Relaxed point defects in K2Sn2O3 (P41212)

Each is one defect in a periodic cell, named by the atoms that it adds and removes. Nearby atoms may have rearranged, and its site needn't be the most stable one. Unless it was free, the lattice is the bulk crystal's, which may come from another functional.

One interstitial Sn atom (K32O48Sn33, charge +1, atomic moments summing to 0.5 μB), loosely relaxed in r2SCAN+rVV10:
113
Lattice="11.7852 0 0 0 11.7852 0 0 0 16.582" pbc="T T T"
K 5.878 2.924 0.018
O 5.701 5.74 0.007
O 11.585 5.771 0.003
K 0.055 2.96 0.079
K 2.814 5.771 0.073
K 8.685 5.926 0.1
K 5.942 8.701 0.052
K 11.652 8.784 0.083
O 0.055 0.03 0.21
K 8.784 11.768 0.162
Sn 2.181 0.165 0.817
Sn 5.857 11.707 1.846
Sn 11.773 5.851 2.035
O 1.334 7.394 2.049
O 7.201 1.444 2.096
Sn 8.701 2.838 2.142
O 1.425 4.387 2.14
O 7.382 4.393 2.111
Sn 5.893 5.805 2.05
O 7.268 7.327 2.095
Sn 2.785 8.814 2.142
Sn 2.911 2.974 2.203
Sn 8.7 8.793 2.176
O 7.291 10.28 2.188
O 1.243 1.39 2.258
O 1.34 10.432 2.256
Sn 11.45 11.742 2.356
O 3.061 8.696 4.149
K 5.9 8.838 4.132
O 3.048 2.73 4.216
O 8.958 2.768 4.164
K 5.928 2.949 4.158
K 0.036 3.028 4.193
K 2.893 5.836 4.2
K 8.765 5.81 4.164
O 8.957 8.64 4.189
K 11.768 8.784 4.185
K 8.582 11.717 4.238
K 2.917 11.741 4.296
Sn 2.981 3.033 6.237
Sn 8.877 3.024 6.19
O 1.456 4.387 6.218
O 7.342 4.367 6.207
Sn 2.943 8.89 6.187
Sn 8.851 8.907 6.207
O 1.378 10.197 6.176
O 7.264 10.187 6.19
O 10.211 10.441 6.244
Sn 0.006 11.717 6.212
O 4.393 4.503 6.267
O 10.289 4.495 6.272
Sn 5.926 5.842 6.253
Sn 0.027 5.851 6.274
O 4.317 10.39 6.328
Sn 5.884 11.691 6.286
O 0.157 0.213 8.229
K 8.883 0.024 8.296
O 6.072 0.131 8.295
K 5.87 3.022 8.252
K 11.738 3.066 8.268
K 3.003 5.918 8.32
K 8.889 5.909 8.304
O 0.15 6.113 8.292
O 6.026 6.127 8.274
K 5.808 8.932 8.295
K 11.722 8.937 8.267
K 2.993 11.766 8.321
Sn 11.708 0.097 10.242
Sn 5.846 0.069 10.317
O 4.4 1.521 10.305
O 10.282 1.553 10.333
O 4.471 4.451 10.311
O 10.336 4.492 10.337
Sn 5.843 5.977 10.29
Sn 11.692 6.016 10.315
O 10.327 10.385 10.305
Sn 3.023 3.009 10.365
Sn 8.898 3.054 10.408
O 10.22 7.438 10.373
Sn 8.857 8.96 10.41
O 4.435 10.365 10.419
O 4.392 7.409 10.473
Sn 3.003 8.9 10.525
K 2.932 0.144 12.182
K 5.879 3.047 12.304
K 11.769 2.997 12.292
K 3.061 5.768 12.298
K 11.645 8.888 12.343
K 9.047 0.137 12.396
O 2.765 2.976 12.416
O 8.679 3.036 12.446
K 8.811 6.029 12.417
O 8.685 9.056 12.449
K 5.813 8.872 12.474
O 2.759 9.063 12.573
O 4.711 1.537 14.235
O 1.582 6.557 14.226
Sn 6.378 0.292 14.422
Sn 3.022 2.704 14.443
O 10.451 7.573 14.45
O 10.601 1.746 14.471
Sn 9.029 3.101 14.469
Sn 11.506 5.806 14.529
Sn 2.515 8.312 14.492
Sn 8.798 8.797 14.474
Sn 11.761 0.089 14.644
O 1.781 1.036 14.61
Sn 5.783 6.028 14.571
O 7.399 7.294 14.559
O 4.426 7.581 14.577
K 3.733 10.978 14.947
O 7.668 1.7 14.977
O 5.971 11.509 16.37

O in place of one K atom (K31O49Sn32, charge -1), loosely relaxed in r2SCAN+rVV10:
112
Lattice="11.7852 0 0 0 11.7852 0 0 0 16.582" pbc="T T T"
O 11.612 5.672 0.02
K 8.776 5.876 0.008
K 0.022 8.733 0
O 11.523 11.605 0.002
K 8.698 11.758 0
O 4.43 2.062 1.712
O 1.982 4.463 1.846
Sn 5.828 11.778 1.942
Sn 0.246 5.648 2.005
Sn 5.984 5.765 1.975
O 7.299 7.318 2.016
Sn 11.744 11.646 2.012
O 7.334 1.393 2.075
O 1.093 1.585 2.117
Sn 8.778 2.807 2.108
O 7.506 4.404 2.071
O 1.368 7.329 2.082
Sn 2.832 8.793 2.089
Sn 8.758 8.765 2.086
O 7.419 10.264 2.068
Sn 2.721 2.68 2.264
O 1.426 10.259 2.259
K 5.907 2.893 3.983
K 5.964 8.888 4.021
K 8.82 5.784 4.117
O 9.005 8.622 4.135
O 3.159 8.662 4.121
K 0.029 8.787 4.116
K 8.712 11.681 4.105
O 2.967 2.726 4.237
O 8.991 2.748 4.159
K 2.971 5.824 4.158
K 2.948 11.623 4.158
K 11.728 2.897 4.259
O 7.323 4.359 6.141
Sn 3.007 8.871 6.148
Sn 8.862 8.889 6.149
Sn 8.838 2.999 6.172
O 1.431 4.33 6.206
Sn 5.92 5.836 6.232
O 1.419 10.156 6.168
O 7.304 10.216 6.156
Sn 0.043 11.671 6.237
Sn 2.981 3.014 6.255
O 4.366 4.509 6.259
O 10.281 4.459 6.28
Sn 0.027 5.814 6.261
O 4.35 10.405 6.309
O 10.256 10.38 6.265
Sn 5.914 11.719 6.257
O 0.176 0.143 8.267
O 6.062 0.18 8.288
K 5.852 3.023 8.258
K 11.737 2.98 8.256
K 3.007 5.9 8.318
K 8.886 5.874 8.293
O 0.181 6.109 8.275
O 6.064 6.089 8.259
K 5.852 8.928 8.265
K 11.742 8.904 8.255
K 3.005 11.776 8.332
K 8.889 11.753 8.301
O 10.37 4.394 10.18
Sn 11.708 0.045 10.296
Sn 5.812 0.076 10.321
O 10.215 1.446 10.346
O 4.48 4.431 10.278
Sn 11.7 5.93 10.293
Sn 5.825 5.958 10.289
O 4.472 10.324 10.329
O 10.383 10.282 10.311
O 4.328 1.486 10.398
Sn 8.894 3.003 10.401
O 10.213 7.334 10.388
O 4.351 7.377 10.378
Sn 3.002 8.911 10.399
Sn 8.893 8.887 10.401
Sn 2.994 3.039 10.456
K 8.859 0.008 12.428
K 5.828 2.946 12.403
K 11.707 2.902 12.413
O 8.788 3.202 12.423
K 5.808 8.821 12.409
K 11.7 8.783 12.413
O 2.737 8.988 12.416
O 8.667 8.972 12.426
K 2.933 0.067 12.466
O 2.784 3.223 12.472
K 2.961 5.999 12.462
K 8.861 5.968 12.474
O 7.319 1.364 14.292
O 4.432 1.536 14.281
O 10.268 1.374 14.377
O 1.356 1.479 14.374
Sn 8.78 2.77 14.423
Sn 5.77 0.021 14.503
Sn 2.882 2.813 14.5
Sn 5.849 5.971 14.516
O 4.406 7.425 14.455
O 10.295 7.371 14.471
Sn 2.88 8.809 14.462
Sn 8.795 8.769 14.465
Sn 11.753 5.937 14.569
O 1.46 7.32 14.568
O 7.357 7.333 14.559
Sn 11.78 11.77 14.568
K 5.956 2.835 16.425
K 11.748 2.767 16.457
O 5.761 5.678 16.53
K 2.987 5.969 16.505
O 5.946 11.627 16.501
K 5.892 8.813 16.574

O in place of one K atom (K31O49Sn32, charge -3), loosely relaxed in r2SCAN+rVV10:
112
Lattice="11.7852 0 0 0 11.7852 0 0 0 16.582" pbc="T T T"
K 8.725 5.793 0.014
K 8.716 11.746 0.04
O 11.547 11.667 0.002
K 5.774 2.731 0.097
K 0.057 2.866 0.064
K 2.789 5.819 0.111
K 5.948 8.833 0.065
Sn 2.905 2.83 1.985
Sn 5.941 5.778 2.003
Sn 11.708 5.911 2.003
O 1.428 7.328 1.988
O 7.346 7.25 1.998
O 7.676 10.165 1.952
Sn 0.068 11.731 2.026
Sn 5.842 11.682 2.034
Sn 8.755 2.794 2.107
O 7.365 4.311 2.086
Sn 8.906 8.62 2.069
Sn 2.861 8.801 2.065
O 7.404 1.304 2.158
O 1.366 1.472 2.181
O 4.499 1.472 2.157
O 1.212 4.413 2.181
O 1.411 10.212 2.221
K 3.016 0.009 3.954
K 5.892 2.874 4.006
K 2.851 5.759 4.022
K 6.045 8.845 3.959
K 8.771 11.61 4.032
O 9.066 2.82 4.141
K 0.109 2.953 4.087
O 3.032 3.001 4.087
K 8.782 5.752 4.121
O 3.16 8.63 4.104
K 0.075 8.799 4.097
O 9.036 8.563 4.157
Sn 3.009 3.018 6.089
Sn 8.892 2.996 6.148
Sn 3.043 8.896 6.107
O 7.338 4.324 6.201
Sn 5.938 5.823 6.222
Sn 8.901 8.877 6.151
O 1.438 10.164 6.2
O 7.332 10.195 6.16
O 10.285 10.387 6.239
Sn 0.07 11.685 6.217
Sn 5.953 11.717 6.201
O 1.448 4.33 6.312
O 4.385 4.524 6.318
O 10.275 4.498 6.341
Sn 0.048 5.809 6.259
O 4.379 10.433 6.258
K 5.855 3.01 8.212
K 11.76 2.99 8.239
K 5.863 8.934 8.215
K 11.755 8.929 8.238
O 0.158 0.16 8.266
O 6.071 0.184 8.256
K 2.993 5.883 8.275
K 8.886 5.881 8.292
O 6.075 6.136 8.256
O 0.156 6.164 8.278
K 3.016 11.774 8.262
K 8.904 11.752 8.267
O 4.51 4.395 10.205
O 10.384 4.393 10.202
Sn 5.809 0.066 10.281
Sn 11.709 0.061 10.294
Sn 11.698 5.949 10.292
Sn 5.807 5.96 10.275
O 4.503 10.283 10.269
O 10.395 10.282 10.333
O 4.296 1.449 10.366
O 10.198 1.446 10.361
Sn 2.994 3.034 10.406
Sn 8.888 3.016 10.412
O 4.295 7.342 10.395
O 10.193 7.333 10.42
Sn 2.991 8.918 10.41
Sn 8.884 8.896 10.388
K 8.845 0.014 12.433
K 5.79 2.929 12.418
K 11.68 2.935 12.438
O 2.829 3.224 12.419
O 8.745 3.22 12.432
K 5.774 8.831 12.415
K 11.719 8.835 12.414
O 2.769 9.027 12.436
O 8.591 8.982 12.405
K 2.925 0.105 12.504
K 2.955 5.996 12.503
K 8.825 5.977 12.481
O 7.293 1.325 14.239
O 1.344 1.545 14.338
O 10.23 1.418 14.374
O 4.408 1.603 14.382
Sn 8.707 2.77 14.446
O 10.335 7.484 14.382
Sn 2.855 2.898 14.486
Sn 11.714 5.966 14.525
O 1.493 7.281 14.548
O 4.45 7.489 14.464
Sn 2.879 8.799 14.502
Sn 8.759 8.771 14.455
Sn 5.72 0.04 14.563
Sn 11.763 0.06 14.581
Sn 5.81 5.962 14.558
O 7.405 7.248 14.583
O 11.528 5.709 16.52
O 5.974 11.655 16.543
O 5.685 5.668 16.557
K 0.051 8.8 16.561

O in place of one K atom (K31O49Sn32, charge -2, atomic moments summing to 0.7 μB), loosely relaxed in r2SCAN+rVV10:
112
Lattice="11.7852 0 0 0 11.7852 0 0 0 16.582" pbc="T T T"
K 0.039 2.839 0.009
K 8.736 5.824 0.01
K 5.913 8.795 0.008
K 8.734 11.746 0.015
O 11.539 11.664 0.004
K 5.792 2.746 0.051
K 2.845 5.846 0.056
Sn 5.937 5.776 1.996
Sn 0.015 5.858 1.992
O 1.457 7.318 1.963
O 7.319 7.274 2.008
O 7.516 10.216 2.022
Sn 0.042 11.714 2.025
Sn 5.914 11.716 1.97
O 7.429 1.332 2.116
O 4.468 1.451 2.098
Sn 2.861 2.806 2.066
Sn 8.782 2.832 2.098
O 7.38 4.332 2.079
O 1.37 4.38 2.12
Sn 8.813 8.691 2.08
Sn 2.861 8.816 2.074
O 1.321 1.483 2.187
O 1.394 10.207 2.226
K 5.895 2.878 4.002
K 5.988 8.846 4.018
K 2.991 11.77 3.991
O 9.066 2.828 4.13
K 0.088 2.977 4.111
O 3.032 2.968 4.122
K 2.884 5.777 4.076
K 8.789 5.769 4.13
O 3.144 8.634 4.109
O 9.016 8.597 4.135
K 0.066 8.793 4.108
K 8.785 11.67 4.073
Sn 3.004 3.015 6.135
Sn 8.886 3.001 6.146
Sn 3.02 8.898 6.12
Sn 8.895 8.889 6.144
O 7.327 10.203 6.149
O 7.326 4.318 6.172
Sn 5.934 5.819 6.229
O 1.43 10.181 6.179
O 4.375 10.424 6.24
O 10.278 10.396 6.231
Sn 0.061 11.701 6.221
Sn 5.944 11.717 6.215
O 1.44 4.324 6.302
O 4.374 4.523 6.322
O 10.269 4.503 6.329
Sn 0.045 5.813 6.267
K 5.86 3.013 8.227
K 5.857 8.926 8.219
K 11.751 8.933 8.241
O 0.161 0.159 8.265
O 6.065 0.184 8.257
K 11.754 2.993 8.253
K 2.993 5.887 8.292
K 8.894 5.885 8.302
O 6.083 6.119 8.258
O 0.153 6.158 8.282
K 3.011 11.771 8.276
K 8.904 11.758 8.281
O 4.508 4.392 10.222
O 10.391 4.395 10.224
Sn 5.806 0.065 10.286
Sn 11.708 0.062 10.294
Sn 5.811 5.954 10.279
Sn 11.703 5.95 10.299
O 4.499 10.284 10.268
O 10.39 10.288 10.331
O 4.294 1.447 10.381
O 10.202 1.45 10.36
Sn 2.995 3.032 10.432
Sn 8.892 3.019 10.409
O 4.305 7.343 10.385
O 10.201 7.338 10.423
Sn 2.993 8.912 10.405
Sn 8.889 8.897 10.392
K 8.848 0.025 12.429
K 5.806 2.924 12.409
K 11.69 2.927 12.43
O 8.733 3.204 12.432
K 5.78 8.819 12.399
K 11.717 8.831 12.41
O 2.77 9.019 12.433
O 8.599 8.988 12.411
K 2.922 0.084 12.494
O 2.832 3.229 12.451
K 2.958 5.998 12.487
K 8.833 5.969 12.471
O 7.307 1.324 14.287
O 10.247 1.424 14.384
O 1.355 1.53 14.353
O 4.424 1.572 14.367
Sn 8.721 2.777 14.444
O 10.336 7.468 14.395
Sn 5.741 0.019 14.528
Sn 2.873 2.867 14.496
Sn 5.817 5.952 14.542
Sn 11.719 5.959 14.528
O 1.494 7.272 14.549
O 4.446 7.472 14.465
Sn 2.878 8.792 14.489
Sn 8.763 8.763 14.451
Sn 11.769 0.05 14.577
O 7.405 7.241 14.572
O 11.543 5.71 16.537
O 5.981 11.605 16.519
O 5.692 5.669 16.552
K 0.036 8.794 16.554

O in place of one Sn atom (K32O49Sn31, charge -2), loosely relaxed in r2SCAN+rVV10:
112
Lattice="11.7852 0 0 0 11.7852 0 0 0 16.582" pbc="T T T"
O 5.73 5.713 0.032
K 5.891 8.767 0.013
O 5.746 11.646 0.005
O 11.588 5.711 0.052
K 2.851 5.841 0.086
K 8.769 5.895 0.068
K 0.044 2.573 0.202
K 0.095 8.835 0.339
K 2.158 11.672 0.284
O 11.241 11.756 0.518
Sn 5.927 11.732 2.032
O 7.32 1.448 2.069
Sn 8.791 2.868 2.115
O 1.601 4.409 2.132
O 7.462 4.406 2.123
Sn 0.077 5.736 2.091
Sn 5.947 5.799 2.069
O 7.302 7.334 2.098
Sn 8.752 8.767 2.102
O 7.385 10.281 2.135
O 1.64 1.536 2.195
Sn 3.024 2.903 2.158
O 1.406 7.245 2.192
Sn 3.032 8.542 2.233
O 1.814 10.053 2.21
K 0.193 2.827 4.024
K 0.173 8.974 3.993
K 2.784 11.705 3.984
K 6.028 2.943 4.125
O 9.059 8.713 4.132
K 8.885 11.698 4.068
O 9.058 2.749 4.156
O 3.312 2.906 4.233
K 2.958 5.738 4.205
K 8.829 5.826 4.16
K 5.984 8.842 4.153
O 3.259 8.45 4.31
Sn 3.065 3.015 6.223
Sn 8.954 3.027 6.176
O 1.456 4.297 6.229
O 7.355 4.309 6.206
Sn 0.1 5.832 6.234
Sn 8.959 8.936 6.153
O 1.474 10.215 6.195
O 7.387 10.243 6.198
O 10.304 10.465 6.234
Sn 0.109 11.738 6.24
O 10.28 4.577 6.288
Sn 5.973 5.828 6.32
Sn 3.048 8.896 6.26
O 4.442 10.398 6.319
Sn 5.969 11.727 6.267
O 4.404 4.553 6.466
K 8.943 0.014 8.296
O 0.179 0.215 8.261
O 6.096 0.192 8.31
K 5.894 3.03 8.294
K 11.781 3.044 8.252
K 8.947 5.937 8.306
O 0.185 6.134 8.273
K 5.907 8.939 8.292
K 0.007 8.96 8.257
K 3.028 11.773 8.315
K 3.016 5.914 8.372
O 6.15 6.108 8.351
Sn 5.824 0.084 10.329
Sn 11.75 0.119 10.308
O 10.392 4.457 10.282
Sn 11.729 6.001 10.292
O 10.427 10.346 10.321
O 4.324 1.48 10.397
O 10.233 1.505 10.402
Sn 3.002 3.04 10.421
Sn 8.899 3.058 10.378
O 4.514 4.424 10.352
Sn 5.842 5.975 10.366
O 10.243 7.401 10.416
Sn 8.926 8.964 10.434
O 4.51 10.311 10.36
O 4.342 7.371 10.451
Sn 3.008 8.922 10.456
K 8.754 0.114 12.421
K 5.8 2.961 12.42
O 2.719 3.127 12.443
K 11.698 3.103 12.358
O 8.607 3.207 12.389
K 2.985 0.089 12.484
K 2.954 5.983 12.522
K 8.872 6.018 12.489
K 5.816 8.834 12.464
K 11.701 8.814 12.468
O 2.755 9.032 12.48
O 8.677 9.055 12.458
Sn 11.651 0.214 14.087
O 4.452 1.643 14.41
O 10.355 1.76 14.355
Sn 8.709 2.925 14.429
O 7.373 1.366 14.472
Sn 2.83 2.871 14.495
O 7.381 7.247 14.535
O 4.441 7.475 14.49
O 10.314 7.467 14.497
Sn 2.867 8.783 14.527
Sn 8.759 8.779 14.509
Sn 5.766 0.084 14.574
O 1.479 1.344 14.586
Sn 5.812 5.953 14.59
Sn 11.715 5.972 14.631
O 1.51 7.261 14.596
O 11.222 11.017 15.811
K 5.912 2.859 16.571
K 8.734 11.755 16.558

O in place of one Sn atom (K32O49Sn31, charge -4), loosely relaxed in r2SCAN+rVV10:
112
Lattice="11.7852 0 0 0 11.7852 0 0 0 16.582" pbc="T T T"
K 8.802 0.025 0.044
K 11.781 2.538 0.018
O 5.688 5.676 0.03
K 5.855 8.784 0.024
K 8.817 5.9 0.078
K 0.098 9.113 0.214
O 2.154 10.066 1.686
O 1.763 1.775 1.752
O 7.308 1.476 2.011
Sn 0.094 5.718 2.046
O 7.284 7.365 2.004
Sn 5.923 11.754 2.023
Sn 8.799 2.876 2.104
Sn 3.145 3.091 2.114
O 7.499 4.431 2.062
Sn 5.953 5.799 2.07
O 1.104 7.452 2.121
Sn 2.982 8.369 2.109
Sn 8.748 8.778 2.101
O 7.377 10.298 2.08
O 1.836 4.688 2.172
K 2.432 11.726 3.639
K 0.189 2.581 3.801
K 0.113 9.183 3.938
O 9 2.838 4.134
K 6.014 2.95 4.14
O 9.002 8.658 4.121
K 5.942 8.869 4.136
K 8.934 11.704 4.084
O 11.538 11.767 4.067
O 3.182 2.836 4.195
K 8.864 5.799 4.165
O 3.161 8.577 4.179
K 2.988 5.797 4.312
Sn 11.778 0.053 6.056
O 7.393 10.285 6.131
Sn 3.04 2.986 6.194
Sn 8.947 2.988 6.164
O 7.407 4.369 6.194
Sn 0.072 5.799 6.227
Sn 2.951 8.948 6.161
Sn 8.92 8.916 6.157
O 1.507 10.366 6.164
Sn 5.935 11.71 6.246
O 1.544 4.385 6.338
Sn 5.989 5.835 6.274
O 4.502 10.279 6.35
O 4.471 4.487 6.353
O 10.312 4.481 6.371
O 10.321 10.341 6.385
K 0.011 2.848 8.222
K 5.923 3.008 8.214
O 0.125 6.23 8.243
K 5.92 8.925 8.24
K 0.031 9.113 8.246
K 2.92 11.761 8.203
O 6.123 0.184 8.289
K 3.003 5.891 8.275
K 8.956 5.911 8.293
O 6.15 6.124 8.305
K 9.047 11.781 8.308
O 0.283 0.076 8.583
O 4.553 4.372 10.213
Sn 5.805 0.075 10.292
O 10.452 4.4 10.268
Sn 5.834 5.953 10.307
Sn 11.739 5.979 10.255
O 4.536 10.265 10.323
O 4.274 1.437 10.361
O 10.125 1.475 10.445
Sn 3.005 3.037 10.365
Sn 8.889 3.076 10.372
O 4.311 7.329 10.393
Sn 3.008 8.907 10.391
Sn 11.698 0.089 10.512
O 10.218 7.333 10.495
Sn 8.9 8.894 10.453
O 10.346 10.3 10.478
K 2.939 0.058 12.442
K 8.765 0.057 12.415
K 5.766 2.945 12.39
K 11.725 2.989 12.371
O 2.847 3.236 12.395
O 8.533 3.278 12.381
K 5.782 8.81 12.421
K 11.705 8.79 12.448
O 2.781 8.993 12.425
K 2.96 6.005 12.465
K 8.846 6.014 12.517
O 8.568 8.93 12.477
O 10.259 1.601 14.174
O 1.414 1.413 14.302
Sn 11.62 0.035 14.366
O 4.394 1.56 14.393
Sn 2.814 2.865 14.421
Sn 8.735 2.889 14.387
Sn 5.776 0.062 14.548
O 7.326 1.393 14.454
O 1.502 7.266 14.528
O 4.433 7.455 14.474
Sn 2.865 8.784 14.475
Sn 8.754 8.795 14.519
Sn 5.835 5.961 14.604
Sn 11.707 5.971 14.586
O 10.311 7.483 14.568
O 7.384 7.278 14.672
O 11.413 11.645 16.3
K 5.942 2.862 16.522
K 2.855 5.82 16.514
K 2.555 0.075 16.577
O 11.673 5.557 16.563
O 5.725 11.655 16.567

O in place of one Sn atom (K32O49Sn31, charge -1, atomic moments summing to 0.8 μB), loosely relaxed in r2SCAN+rVV10:
112
Lattice="11.7852 0 0 0 11.7852 0 0 0 16.582" pbc="T T T"
O 5.722 5.706 0.022
K 5.895 8.772 0.003
O 5.747 11.643 0.002
O 11.578 5.708 0.056
K 2.849 5.836 0.073
K 8.762 5.895 0.062
K 0.062 2.601 0.19
K 0.093 8.796 0.311
K 2.227 11.679 0.27
O 11.268 11.765 0.549
Sn 5.938 11.738 2.025
O 7.336 1.447 2.063
Sn 8.781 2.886 2.122
O 1.592 4.408 2.136
O 7.438 4.413 2.141
Sn 0.073 5.733 2.088
Sn 5.936 5.808 2.052
O 7.284 7.338 2.098
Sn 8.74 8.764 2.103
O 7.385 10.286 2.138
O 1.663 1.535 2.175
Sn 3.023 2.922 2.174
O 1.402 7.239 2.188
Sn 3.004 8.541 2.248
O 1.799 10.059 2.187
K 0.191 2.815 4.025
K 0.156 8.975 4.004
K 2.783 11.706 3.986
K 6.027 2.937 4.138
O 9.064 8.713 4.127
K 8.88 11.703 4.081
O 9.072 2.751 4.15
O 3.316 2.897 4.234
K 2.95 5.739 4.224
K 8.826 5.833 4.17
K 5.984 8.849 4.164
O 3.26 8.452 4.303
Sn 3.056 3.011 6.227
Sn 8.949 3.029 6.174
O 1.449 4.288 6.222
O 7.35 4.307 6.202
Sn 0.096 5.826 6.234
Sn 8.955 8.941 6.15
O 1.472 10.214 6.185
O 7.384 10.244 6.196
O 10.307 10.463 6.235
O 10.275 4.574 6.292
Sn 5.964 5.819 6.32
Sn 3.04 8.897 6.259
O 4.436 10.392 6.322
Sn 0.109 11.737 6.255
Sn 5.963 11.723 6.271
O 4.396 4.543 6.469
K 8.939 0.014 8.299
O 0.188 0.213 8.276
O 6.098 0.195 8.308
K 5.896 3.026 8.297
K 11.778 3.042 8.257
K 8.941 5.938 8.307
O 0.188 6.136 8.269
O 6.147 6.113 8.345
K 5.908 8.938 8.295
K 0.003 8.958 8.264
K 3.028 11.777 8.318
K 3.012 5.916 8.372
Sn 5.823 0.083 10.326
Sn 11.742 0.118 10.317
O 4.51 4.425 10.35
O 10.388 4.459 10.282
Sn 11.727 6.001 10.287
O 10.42 10.348 10.324
O 4.327 1.482 10.397
O 10.234 1.508 10.41
Sn 3.005 3.038 10.422
Sn 8.9 3.058 10.38
Sn 5.838 5.974 10.361
O 10.246 7.404 10.414
Sn 8.925 8.961 10.437
O 4.505 10.313 10.357
O 4.342 7.371 10.453
Sn 3.01 8.92 10.457
K 8.755 0.108 12.413
K 5.807 2.964 12.411
O 2.718 3.132 12.446
K 11.698 3.111 12.354
O 8.611 3.208 12.394
K 2.995 0.088 12.474
K 2.953 5.981 12.514
K 8.871 6.016 12.479
K 5.821 8.837 12.456
K 11.7 8.811 12.458
O 2.75 9.04 12.483
O 8.679 9.056 12.462
Sn 11.663 0.22 14.092
O 4.46 1.642 14.408
O 10.361 1.751 14.369
Sn 8.711 2.918 14.427
O 7.381 1.355 14.474
Sn 2.841 2.869 14.488
O 7.383 7.246 14.536
O 4.443 7.477 14.485
O 10.317 7.463 14.499
Sn 2.868 8.777 14.521
Sn 8.761 8.773 14.506
Sn 5.769 0.083 14.57
O 1.487 1.344 14.587
Sn 5.812 5.957 14.581
Sn 11.714 5.97 14.632
O 1.508 7.26 14.598
O 11.253 11.037 15.854
K 5.917 2.86 16.561
K 8.729 11.753 16.563

O in place of one Sn atom (K32O49Sn31, charge -3, atomic moments summing to 0.7 μB), loosely relaxed in r2SCAN+rVV10:
112
Lattice="11.7852 0 0 0 11.7852 0 0 0 16.582" pbc="T T T"
K 8.806 0.028 0.013
K 0.005 2.52 0.047
O 5.716 5.721 0.019
K 5.886 8.767 0.009
K 2.49 0.025 0.065
K 8.802 5.907 0.056
K 0.08 9.042 0.162
O 1.722 1.722 1.834
O 1.935 10.123 1.868
O 7.314 1.474 1.999
Sn 0.084 5.74 2.032
Sn 5.933 11.749 2.012
Sn 8.795 2.884 2.083
Sn 3.109 3.056 2.092
O 7.485 4.433 2.055
Sn 5.955 5.809 2.059
O 1.185 7.419 2.092
O 7.293 7.371 2.083
Sn 2.967 8.5 2.11
Sn 8.759 8.787 2.089
O 7.405 10.313 2.079
O 1.77 4.625 2.164
K 2.471 0.009 3.766
K 0.201 2.685 3.891
K 0.161 9.245 3.854
O 8.994 2.841 4.112
K 6.015 2.95 4.11
K 8.859 5.819 4.143
O 9.097 8.756 4.105
K 5.928 8.877 4.105
K 8.935 11.732 4.096
O 3.226 2.837 4.179
K 2.978 5.798 4.247
O 3.153 8.57 4.196
O 11.564 0.117 4.326
Sn 8.954 3 6.134
Sn 8.884 8.887 6.134
O 7.397 10.298 6.121
Sn 3.047 2.993 6.172
O 7.399 4.347 6.192
O 1.515 4.36 6.246
Sn 0.083 5.818 6.214
Sn 2.987 8.892 6.184
Sn 5.92 11.71 6.224
O 10.312 4.505 6.304
Sn 5.99 5.827 6.262
O 1.49 10.272 6.276
O 4.484 10.282 6.342
Sn 11.776 11.662 6.285
O 4.458 4.494 6.355
O 10.293 10.278 6.552
K 0.007 2.996 8.212
K 5.915 3.009 8.213
K 5.913 8.917 8.239
K 2.986 11.75 8.244
K 8.913 0.002 8.319
O 6.08 0.19 8.269
K 3.02 5.872 8.283
K 8.95 5.885 8.283
O 0.166 6.117 8.258
O 6.142 6.116 8.292
K 0.026 8.921 8.299
O 0.214 0.206 8.377
O 4.559 4.37 10.226
Sn 5.804 0.074 10.284
O 10.425 4.398 10.295
Sn 5.84 5.952 10.3
Sn 11.738 5.955 10.278
O 4.537 10.265 10.315
Sn 11.705 0.096 10.384
O 4.274 1.433 10.369
O 10.155 1.456 10.441
Sn 3.009 3.038 10.377
Sn 8.887 3.049 10.369
O 4.321 7.329 10.389
O 10.238 7.348 10.424
Sn 3.015 8.901 10.394
Sn 8.92 8.91 10.416
O 10.41 10.295 10.381
K 2.939 0.065 12.448
K 8.771 0.072 12.425
K 5.763 2.944 12.399
K 11.739 2.98 12.38
O 2.836 3.224 12.401
O 8.524 3.24 12.367
K 5.806 8.814 12.416
K 11.711 8.794 12.434
O 2.777 8.999 12.423
O 8.623 8.966 12.439
K 2.97 5.996 12.476
K 8.861 6.005 12.49
O 10.267 1.631 14.203
Sn 11.625 0.057 14.325
O 1.426 1.414 14.325
O 4.406 1.571 14.398
Sn 2.824 2.868 14.435
Sn 8.725 2.901 14.388
Sn 5.775 0.064 14.549
O 7.338 1.385 14.471
O 1.505 7.271 14.533
O 4.443 7.46 14.453
O 10.319 7.474 14.532
Sn 2.874 8.78 14.47
Sn 8.768 8.791 14.49
Sn 5.836 5.962 14.584
Sn 11.718 5.965 14.576
O 7.386 7.283 14.602
O 11.422 11.582 16.248
K 5.935 2.867 16.519
O 11.649 5.578 16.557
K 2.853 5.86 16.566
O 5.714 11.628 16.564
